Relaxed structures: Fm-3m CaF2(110) on I-42d ZnSnP2(100)

3 cells of CaF2(110) on 1 of ZnSnP2(100), with [001] along [010]; the film is strained by +3.8% and −2.0% in the plane and −0.1% along its normal. The learned potential PET-MAD placed the film on the substrate, for up to three pairs of terminations. DFT then relaxed up to 6 Å on each side of the interface, with the rest of the substrate held and the rest of the film rigid, and the same atoms of each slab alone.

The interface (30 Ca, 60 F, 32 P, 16 Sn and 16 Zn atoms), relaxed in r2SCAN+rVV10:
154
Lattice="5.6306 0 0 0 11.2849 0 0 0 56" pbc="T T F"
P 1.908 7.796 6.735
P 3.415 9.414 6.706
Sn 2.365 0.152 8.12
Sn 5.529 8.641 8.158
Zn 2.511 6.189 8.332
Zn 0.534 2.205 8.599
P 1.469 4.253 9.35
P 4.263 1.264 9.535
P 4.208 7.052 9.626
P 1.33 9.898 9.826
Sn 2.878 2.81 10.963
Sn 0.032 5.601 11.005
Zn 2.808 8.47 10.984
Zn 5.595 11.284 11.052
P 4.223 9.874 12.287
P 1.285 1.411 12.41
P 1.531 7.053 12.41
P 4.223 4.232 12.534
Sn 2.815 0 13.818
Zn 0 2.821 13.818
Zn 2.815 5.642 13.818
Sn 0 8.464 13.818
P 1.408 4.232 15.103
P 4.346 1.411 15.226
P 4.1 7.053 15.226
P 1.408 9.874 15.349
Zn 0 0 16.633
Sn 2.815 2.821 16.633
Sn 0 5.642 16.633
Zn 2.815 8.464 16.633
P 4.223 9.874 17.918
P 1.285 1.411 18.041
P 1.531 7.053 18.041
P 4.223 4.232 18.164
Sn 2.815 0 19.449
Zn 0 2.821 19.449
Zn 2.815 5.642 19.449
Sn 0 8.464 19.449
P 1.408 4.232 20.733
P 4.346 1.411 20.856
P 4.1 7.053 20.856
P 1.408 9.874 20.979
Zn 0 0 22.264
Sn 2.815 2.821 22.264
Sn 0 5.642 22.264
Zn 2.815 8.464 22.264
P 4.223 9.874 23.549
P 1.265 1.39 23.674
P 1.503 7.106 23.695
P 4.265 4.214 23.772
Zn 2.885 5.665 24.982
Zn 0.018 2.818 25.107
Sn 5.547 8.482 25.146
Sn 2.771 11.225 25.078
P 1.521 4.26 26.212
P 4.229 1.412 26.438
P 4.164 6.915 26.547
P 1.364 9.879 26.755
Zn 2.28 7.828 27.543
Zn 0.324 0.531 27.664
Sn 2.916 2.998 27.899
Sn 0.456 5.807 27.889
P 0.891 2.128 29.257
P 5.051 3.808 29.272
F 0.987 6.755 31.968
F 3.956 6.774 31.979
F 1.018 10.495 31.996
F 3.993 10.515 31.974
F 3.945 2.946 32.085
Ca 5.332 1.114 32.209
F 0.987 3.033 32.16
Ca 5.27 4.87 32.214
Ca 5.306 8.635 32.204
Ca 2.478 6.758 33.845
Ca 2.502 10.512 33.845
Ca 2.489 2.991 33.901
F 1.104 1.082 33.98
F 3.912 1.081 33.983
F 1.069 4.918 33.991
F 3.871 4.891 33.976
F 1.085 8.63 33.958
F 3.898 8.636 33.956
F 3.889 6.761 35.846
Ca 5.31 1.102 35.886
F 1.088 2.992 35.852
F 3.897 2.992 35.854
Ca 5.306 4.883 35.887
F 1.091 6.768 35.86
Ca 5.307 8.634 35.889
F 1.096 10.505 35.85
F 3.893 10.505 35.854
F 1.073 1.111 37.768
F 3.91 1.112 37.767
Ca 2.492 2.993 37.768
F 1.073 4.873 37.768
F 3.91 4.873 37.767
Ca 2.492 6.754 37.768
F 1.073 8.634 37.768
F 3.91 8.635 37.767
Ca 2.492 10.516 37.768
Ca 5.307 1.112 39.684
F 1.095 2.993 39.684
F 3.889 2.992 39.684
Ca 5.307 4.873 39.684
F 1.095 6.754 39.684
F 3.889 6.753 39.684
Ca 5.307 8.635 39.684
F 1.095 10.516 39.684
F 3.889 10.515 39.684
F 1.073 1.111 41.601
F 3.91 1.112 41.6
Ca 2.492 2.993 41.6
F 1.073 4.873 41.601
F 3.91 4.873 41.6
Ca 2.492 6.754 41.6
F 1.073 8.634 41.601
F 3.91 8.635 41.6
Ca 2.492 10.516 41.6
Ca 5.307 1.112 43.517
F 1.095 2.993 43.516
F 3.889 2.992 43.517
Ca 5.307 4.873 43.517
F 1.095 6.754 43.516
F 3.889 6.753 43.517
Ca 5.307 8.635 43.517
F 1.095 10.516 43.516
F 3.889 10.515 43.517
F 1.077 1.111 45.442
F 3.911 1.11 45.442
Ca 2.492 2.993 45.404
F 1.077 4.872 45.442
F 3.911 4.872 45.442
Ca 2.492 6.754 45.404
F 1.077 8.634 45.442
F 3.911 8.634 45.442
Ca 2.492 10.516 45.404
F 1.079 2.99 47.322
F 3.899 2.991 47.321
F 1.079 6.752 47.322
F 3.899 6.752 47.321
F 1.079 10.513 47.322
F 3.899 10.514 47.321
Ca 5.306 1.11 47.441
Ca 5.306 4.871 47.441
Ca 5.306 8.633 47.441
Ca 2.491 2.99 49.078
Ca 2.491 6.752 49.078
Ca 2.491 10.513 49.078
F 1.172 1.108 49.285
F 3.812 1.11 49.279
F 1.172 4.87 49.285
F 3.812 4.871 49.279
F 1.172 8.632 49.285
F 3.812 8.633 49.279

The strained slab of Fm-3m CaF2(110) alone (30 Ca and 60 F atoms), relaxed in r2SCAN+rVV10:
90
Lattice="5.6306 0 0 0 11.2849 0 0 0 30.72" pbc="T T F"
F 1.004 2.989 6.739
F 3.984 2.989 6.739
F 1.003 6.751 6.739
F 3.984 6.751 6.739
F 1.003 10.513 6.739
F 3.984 10.513 6.739
Ca 5.309 1.109 6.925
Ca 5.309 4.87 6.925
Ca 5.309 8.632 6.925
Ca 2.493 2.99 8.572
Ca 2.493 6.751 8.572
Ca 2.494 10.513 8.572
F 1.089 1.109 8.686
F 3.898 1.109 8.686
F 1.088 4.87 8.686
F 3.898 4.87 8.686
F 1.089 8.632 8.686
F 3.898 8.632 8.686
Ca 5.309 1.11 10.604
F 1.093 2.99 10.567
F 3.894 2.99 10.567
Ca 5.309 4.871 10.604
F 1.093 6.752 10.567
F 3.894 6.752 10.567
Ca 5.309 8.633 10.604
F 1.093 10.514 10.567
F 3.893 10.514 10.567
F 1.075 1.11 12.486
F 3.911 1.11 12.486
Ca 2.493 2.991 12.486
F 1.075 4.871 12.486
F 3.911 4.872 12.486
Ca 2.493 6.753 12.486
F 1.075 8.633 12.486
F 3.911 8.634 12.486
Ca 2.493 10.515 12.486
Ca 5.308 1.111 14.402
F 1.096 2.991 14.402
F 3.89 2.99 14.403
Ca 5.308 4.872 14.402
F 1.096 6.753 14.402
F 3.89 6.752 14.403
Ca 5.308 8.634 14.402
F 1.096 10.514 14.402
F 3.89 10.514 14.403
F 1.075 1.11 16.319
F 3.911 1.11 16.318
Ca 2.493 2.991 16.319
F 1.075 4.871 16.319
F 3.911 4.872 16.318
Ca 2.493 6.753 16.319
F 1.075 8.633 16.319
F 3.911 8.634 16.318
Ca 2.493 10.515 16.319
Ca 5.308 1.111 18.235
F 1.096 2.991 18.234
F 3.89 2.99 18.235
Ca 5.308 4.872 18.235
F 1.096 6.753 18.234
F 3.89 6.752 18.235
Ca 5.308 8.634 18.235
F 1.096 10.514 18.234
F 3.89 10.514 18.235
Ca 2.494 2.991 20.122
Ca 2.494 6.753 20.122
Ca 2.494 10.514 20.122
F 1.078 1.109 20.16
F 3.912 1.109 20.16
F 1.078 4.871 20.16
F 3.912 4.87 20.16
F 1.078 8.632 20.16
F 3.912 8.632 20.16
F 1.08 2.989 22.041
F 3.9 2.989 22.039
F 1.08 6.75 22.041
F 3.9 6.751 22.039
F 1.08 10.512 22.041
F 3.9 10.512 22.039
Ca 5.307 1.108 22.159
Ca 5.307 4.87 22.159
Ca 5.307 8.632 22.159
Ca 2.492 2.989 23.796
Ca 2.492 6.75 23.796
Ca 2.492 10.512 23.796
F 1.173 1.107 24.003
F 3.813 1.108 23.998
F 1.173 4.869 24.003
F 3.813 4.87 23.998
F 1.173 8.63 24.003
F 3.813 8.632 23.998
